Relaxed point defects in Pt3Ag2 (R-3m)

Each is one defect in a periodic cell, named by the atoms that it adds and removes. Nearby atoms may have rearranged, and its site needn't be the most stable one. Unless it was free, the lattice is the bulk crystal's, which may come from another functional.

One interstitial N atom (Ag26NPt39), relaxed in r2SCAN with the lattice free:
66
Lattice="9.772 2.4179 0 -16.752 4.8359 0 -27.92 8.0598 11.8944" pbc="T T T"
Pt 6.983 2.418 0.016
Ag -5.605 1.632 2.331
Ag -9.775 3.999 2.331
Ag -16.72 6.457 2.331
Ag -12.563 4.026 2.386
Ag -6.985 4.046 2.377
Ag -4.188 4.032 2.386
Ag -1.404 4.015 2.377
Ag 1.399 4.03 2.36
Ag -13.94 6.446 2.377
Ag -11.167 6.442 2.395
Ag -8.368 6.449 2.395
Ag -5.578 6.448 2.386
Ag -19.546 6.452 2.395
Pt -9.774 5.427 4.724
Pt -17.957 5.745 4.724
Pt -15.296 5.651 4.747
Pt -25.111 8.026 4.742
Pt -22.37 8.104 4.747
Pt -16.728 8.089 4.742
Pt -13.994 8.063 4.742
Pt -11.349 8.171 4.724
Pt -18.166 10.423 4.747
Pt -12.554 5.628 4.777
Pt -4.185 5.642 4.767
Pt -6.97 5.654 4.777
Pt -19.557 8.06 4.777
N -9.769 7.253 5.32
Pt -23.718 7.241 7.115
Pt -15.37 7.25 7.115
Pt -12.579 7.243 7.146
Pt -18.145 7.274 7.146
Pt -30.706 9.67 7.13
Pt -25.108 9.661 7.146
Pt -22.334 9.675 7.13
Pt -19.545 9.669 7.13
Pt -16.745 9.687 7.115
Pt -20.937 7.273 7.152
Pt -27.935 9.662 7.152
Pt -23.712 12.079 7.152
Pt -9.769 7.253 7.281
Ag -29.32 8.862 9.513
Ag -26.519 8.869 9.498
Ag -23.721 8.856 9.5
Ag -20.937 8.873 9.513
Ag -18.141 8.878 9.5
Ag -15.353 8.865 9.487
Ag -12.56 8.861 9.498
Ag -33.506 11.284 9.498
Ag -30.722 11.281 9.5
Ag -22.327 11.279 9.513
Ag -36.293 11.302 9.551
Ag -27.934 11.274 9.551
Ag -25.11 11.274 9.551
Pt -34.899 10.485 11.886
Pt -32.103 10.48 11.886
Pt -29.325 10.474 11.893
Pt -26.514 10.475 11.886
Pt -23.721 10.469 11.893
Pt -18.144 10.474 11.886
Pt -41.875 12.891 11.884
Pt -39.089 12.896 11.886
Pt -36.29 12.907 11.893
Pt -33.499 12.899 11.884
Pt -30.714 12.896 11.884
Pt -27.924 12.89 11.886
